Relaxed surfaces of HfSb2 (I4/mcm)

Miller indices refer to the conventional cell with roughly a = 6.8 Å, c = 6.0 Å. A slab's termination, or an adsorbate's site, needn't be the most stable one. Unless it was free, the lattice is the bulk crystal's, which may come from another functional.

A (110) slab with Sb6 beyond the crystal's formula (Hf4Sb14), relaxed in r2SCAN+rVV10:
18
Lattice="5.6979 0 0 -2.3897 5.1725 0 0 0 31.3653" pbc="T T F"
Sb 3.676 1.293 8.814
Sb -0.368 3.879 9.485
Sb 5.389 0.197 10.713
Sb 1.963 2.389 10.713
Sb -0.368 3.879 12.34
Hf 0.827 1.293 13.28
Hf 2.481 3.879 13.28
Sb 3.676 1.293 14.242
Sb 0.825 3.117 15.683
Sb -1.561 4.642 15.683
Sb 3.676 1.293 17.123
Hf 0.827 1.293 18.086
Hf 2.481 3.879 18.086
Sb -0.368 3.879 19.025
Sb 5.389 0.197 20.652
Sb 1.963 2.389 20.652
Sb -0.368 3.879 21.88
Sb 3.676 1.293 22.551

A (110) slab with Sb8 beyond the crystal's formula (Hf8Sb24), relaxed in r2SCAN+rVV10:
32
Lattice="5.6979 0 0 -0.9184 10.345 0 0 0 31.3653" pbc="T T F"
Sb 2.226 1.127 8.86
Sb 2.96 9.213 9.418
Sb 3.932 2.656 10.631
Sb 0.396 0.173 10.751
Sb 3.153 5.591 10.846
Sb 0.15 6.931 10.829
Sb 0.386 4.055 12.267
Sb 2.64 9.085 12.259
Hf -0.156 8.98 13.23
Hf 4.876 1.327 13.258
Hf 3.202 3.867 13.331
Hf 1.636 6.475 13.379
Sb 2.017 1.261 14.206
Sb 4.471 6.409 14.267
Sb 4.873 3.096 15.707
Sb 1.58 4.573 15.706
Sb 1.546 8.358 15.659
Sb 3.95 9.835 15.658
Sb 4.352 6.522 17.098
Sb 2.027 1.325 17.159
Hf 1.49 6.457 17.986
Hf -0.077 9.064 18.034
Hf 4.865 1.26 18.107
Hf 3.281 3.951 18.136
Sb 0.486 3.847 19.106
Sb 2.74 8.876 19.099
Sb 2.976 6.001 20.536
Sb -0.027 7.34 20.52
Sb 3.648 2.413 20.614
Sb -0.807 10.275 20.735
Sb 0.165 3.718 21.947
Sb 1.818 1.459 22.506

A (110) slab with Sb10 beyond the crystal's formula (Hf8Sb26), relaxed in r2SCAN+rVV10:
34
Lattice="5.6979 0 0 -0.9184 10.345 0 0 0 31.3653" pbc="T T F"
Sb 2.022 1.293 8.869
Sb 0.245 3.869 9.465
Sb 2.88 9.062 9.465
Sb 0.301 0.08 10.751
Sb 3.743 2.506 10.751
Sb 3.087 5.789 10.763
Sb 0.038 7.143 10.763
Sb 0.518 3.849 12.301
Sb 2.608 9.082 12.301
Hf 4.871 1.293 13.278
Hf 3.29 3.918 13.294
Hf 1.563 6.466 13.312
Hf -0.165 9.013 13.294
Sb 2.022 1.293 14.225
Sb 4.412 6.466 14.262
Sb 4.913 3.094 15.683
Sb 1.597 4.615 15.683
Sb 1.529 8.316 15.683
Sb 3.911 9.837 15.683
Sb 2.022 1.293 17.14
Sb 4.412 6.466 17.103
Hf 4.871 1.293 18.087
Hf 3.29 3.918 18.072
Hf 1.563 6.466 18.054
Hf -0.165 9.013 18.072
Sb 0.518 3.849 19.064
Sb 2.608 9.082 19.064
Sb 0.301 0.08 20.614
Sb 3.743 2.506 20.614
Sb 3.087 5.789 20.603
Sb 0.038 7.143 20.603
Sb 0.245 3.869 21.9
Sb 2.88 9.062 21.9
Sb 2.022 1.293 22.496

A (110) slab with Sb6 beyond the crystal's formula (Hf8Sb22), relaxed in r2SCAN+rVV10:
30
Lattice="5.6979 0 0 -0.9184 10.345 0 0 0 27.4354" pbc="T T F"
Sb 2.627 7.716 8.075
Sb 2.564 4.769 8.526
Sb 3.536 1.87 8.848
Sb 0.885 0.46 8.902
Sb -0.137 7.814 8.891
Sb 0.334 4.184 10.186
Sb 2.708 9.389 10.431
Hf 1.624 6.663 11.177
Hf 5.041 1.492 11.34
Hf 3.193 3.97 11.286
Hf -0.063 9.22 11.471
Sb 4.46 6.591 12.19
Sb 2.144 1.428 12.352
Sb 1.596 4.881 13.637
Sb 4.968 3.259 13.689
Sb 1.659 8.432 13.747
Sb 3.985 10.054 13.799
Sb 4.534 6.6 15.083
Sb 2.07 1.419 15.245
Hf 3.245 4.047 15.964
Hf 1.733 6.665 16.095
Hf -0.115 9.143 16.15
Hf 4.932 1.49 16.259
Sb 0.318 4.216 17.005
Sb 2.723 9.357 17.249
Sb 3.171 2.642 18.544
Sb 3.275 5.633 18.533
Sb 0.228 7.043 18.587
Sb -0.745 9.942 18.909
Sb 0.237 2.544 19.36

A (110) slab with Sb2 beyond the crystal's formula (Hf4Sb10), relaxed in r2SCAN+rVV10:
14
Lattice="5.6979 0 0 -2.3897 5.1725 0 0 0 24.6002" pbc="T T F"
Sb 0.921 3.055 7.43
Sb -1.657 4.704 7.43
Sb 3.676 1.293 8.865
Hf 0.827 1.293 9.907
Hf 2.481 3.879 9.907
Sb -0.368 3.879 10.845
Sb 4.868 0.531 12.3
Sb 2.484 2.056 12.3
Sb -0.368 3.879 13.755
Hf 0.827 1.293 14.693
Hf 2.481 3.879 14.693
Sb 3.676 1.293 15.735
Sb 0.921 3.055 17.17
Sb -1.657 4.704 17.17

A (110) slab with Sb10 beyond the crystal's formula (Hf8Sb26), relaxed in r2SCAN+rVV10:
34
Lattice="6.1399 0 0 0 9.6002 0 0 0 31.3653" pbc="T T F"
Sb 0 2.4 8.823
Sb 3.07 2.4 9.474
Sb 0 7.2 9.558
Sb 3.07 5.519 10.641
Sb 3.07 8.881 10.641
Sb 0 0.362 10.748
Sb 0 4.438 10.748
Sb 3.07 2.4 12.299
Sb 0 7.2 12.397
Hf 1.551 0.014 13.289
Hf 4.589 0.014 13.289
Hf 1.551 4.786 13.289
Hf 4.589 4.786 13.289
Sb 0 2.4 14.236
Sb 3.07 7.2 14.25
Sb 3.07 0.986 15.684
Sb 3.07 3.814 15.684
Sb 0 5.787 15.681
Sb 0 8.614 15.681
Sb 0 2.4 17.116
Sb 3.07 7.2 17.13
Hf 1.519 4.814 18.076
Hf 4.621 4.814 18.076
Hf 1.519 9.586 18.076
Hf 4.621 9.586 18.076
Sb 3.07 2.4 18.968
Sb 0 7.2 19.067
Sb 3.07 5.162 20.618
Sb 3.07 9.238 20.618
Sb 0 0.719 20.724
Sb 0 4.081 20.724
Sb 3.07 2.4 21.807
Sb 0 7.2 21.891
Sb 3.07 7.2 22.542
